Relaxed structures: P63/mmc La(0001) on I-42d AgInTe2(001)

10 cells of La(0001) on 3 of AgInTe2(001), with [1-100] along [100]; the film is strained by +3.9% and +0.0% in the plane and −2.1% along its normal. The learned potential PET-MAD placed the film on the substrate, for up to three pairs of terminations. DFT then relaxed up to 6 Å on each side of the interface, with the rest of the substrate held and the rest of the film rigid, and the same atoms of each slab alone.

The interface (Ag21In21La40Te42), relaxed in r2SCAN+rVV10:
124
Lattice="6.4964 0 0 0 19.4892 0 0 0 46.08" pbc="T T F"
Te 4.595 5.431 7.138
Te 4.595 11.927 7.138
Te 4.595 18.424 7.138
Ag 4.149 3.596 9.001
Ag 4.149 10.092 9.001
Ag 4.149 16.589 9.001
In 5.988 6.089 9.299
In 5.988 12.585 9.299
In 5.988 19.082 9.299
Te 1.646 4.731 10.442
Te 1.646 11.228 10.442
Te 1.646 17.724 10.442
Te 4.761 1.645 10.761
Te 4.761 8.142 10.761
Te 4.761 14.638 10.761
In 0.046 3.262 12.231
Ag 3.062 6.338 12.2
In 0.046 9.759 12.231
Ag 3.062 12.835 12.2
In 0.046 16.255 12.231
Ag 3.062 19.331 12.2
Te 1.624 1.596 13.795
Te 4.872 4.9 13.795
Te 1.624 8.093 13.795
Te 4.872 11.396 13.795
Te 1.624 14.589 13.795
Te 4.872 17.893 13.795
Ag 0 0 15.381
In 3.248 3.248 15.381
Ag 0 6.496 15.381
In 3.248 9.745 15.381
Ag 0 12.993 15.381
In 3.248 16.241 15.381
Te 4.9 1.624 16.967
Te 1.596 4.872 16.967
Te 4.9 8.12 16.967
Te 1.596 11.369 16.967
Te 4.9 14.617 16.967
Te 1.596 17.865 16.967
In 3.248 0 18.554
Ag 0 3.248 18.554
In 3.248 6.496 18.554
Ag 0 9.745 18.554
In 3.248 12.993 18.554
Ag 0 16.241 18.554
Te 1.624 1.652 20.14
Te 4.872 4.845 20.14
Te 1.624 8.148 20.14
Te 4.872 11.341 20.14
Te 1.624 14.645 20.14
Te 4.872 17.837 20.14
In 0 0 21.727
Ag 3.248 3.248 21.727
In 0 6.496 21.727
Ag 3.248 9.745 21.727
In 0 12.993 21.727
Ag 3.248 16.241 21.727
Te 4.845 1.624 23.313
Te 1.652 4.872 23.313
Te 4.845 8.12 23.313
Te 1.652 11.369 23.313
Te 4.845 14.617 23.313
Te 1.652 17.865 23.313
In 0.043 9.756 24.897
Ag 3.025 13.241 24.861
In 0.027 16.225 24.941
Ag 3.183 0.056 24.982
In 0.101 3.138 24.955
Ag 3.323 6.461 24.961
Te 4.16 10.824 25.926
Te 4.539 4.35 26.471
Te 1.369 7.901 26.454
Te 4.979 17.929 26.521
Te 2.262 15.344 26.569
Te 1.483 1.464 26.757
Ag 5.176 7.084 27.095
Ag 0.098 14.017 27.597
La 3.51 12.85 28.15
In 3.616 9.051 28.223
Te 0.633 11.395 28.415
In 5.035 15.915 28.732
Te 1.867 5.551 29.052
La 6.311 19.258 29.054
La 3.202 2.724 29.166
In 5.444 5.153 29.171
La 0.377 8.463 29.614
Te 3.024 19.015 29.796
La 1.777 15.957 29.971
Ag 6.459 2.611 30.135
La 5.879 13.21 30.682
La 2.837 10.899 30.916
La 3.724 7.205 30.991
La 4.813 16.959 31.72
La 0.524 5.081 32.016
La 2.478 0.862 32.743
La 5.71 2.442 33.138
La 2.602 13.219 33.066
La 5.678 10.898 33.296
La 5.676 7.275 33.63
La 2.116 8.667 33.609
La 3.066 4.682 33.665
La 2.324 16.798 33.667
La 5.903 18.728 33.799
La 6.022 14.609 33.866
La 5.144 1.168 36.513
La 1.896 3.117 36.513
La 5.144 5.066 36.513
La 1.896 7.015 36.513
La 5.144 8.964 36.513
La 1.896 10.913 36.513
La 5.144 12.862 36.513
La 1.896 14.811 36.513
La 5.144 16.76 36.513
La 1.896 18.709 36.513
La 3.011 1.166 39.239
La 6.26 3.115 39.239
La 3.011 5.064 39.239
La 6.26 7.013 39.239
La 3.011 8.962 39.239
La 6.26 10.911 39.239
La 3.011 12.86 39.239
La 6.26 14.808 39.239
La 3.011 16.757 39.239
La 6.26 18.706 39.239

The strained slab of P63/mmc La(0001) alone (La40), relaxed in r2SCAN+rVV10:
40
Lattice="6.4964 0 0 0 19.4892 0 0 0 21.6" pbc="T T F"
La 0.23 0.844 6.505
La 3.483 2.788 6.514
La 0.228 4.746 6.513
La 3.487 6.691 6.512
La 0.234 8.636 6.506
La 3.481 10.589 6.512
La 0.23 12.541 6.5
La 3.473 14.485 6.5
La 0.227 16.446 6.51
La 3.481 18.388 6.512
La 2.393 0.847 9.301
La 5.639 2.8 9.303
La 2.393 4.747 9.309
La 5.649 6.7 9.303
La 2.398 8.645 9.306
La 5.645 10.595 9.294
La 2.401 12.537 9.301
La 5.647 14.494 9.295
La 2.389 16.434 9.294
La 5.644 18.387 9.307
La 4.82 0.849 12.356
La 1.571 2.798 12.356
La 4.82 4.747 12.356
La 1.571 6.696 12.356
La 4.82 8.645 12.356
La 1.571 10.594 12.356
La 4.82 12.543 12.356
La 1.571 14.491 12.356
La 4.82 16.44 12.356
La 1.571 18.389 12.356
La 2.687 0.847 15.082
La 5.935 2.796 15.082
La 2.687 4.745 15.082
La 5.935 6.693 15.082
La 2.687 8.642 15.082
La 5.935 10.591 15.082
La 2.687 12.54 15.082
La 5.935 14.489 15.082
La 2.687 16.438 15.082
La 5.935 18.387 15.082
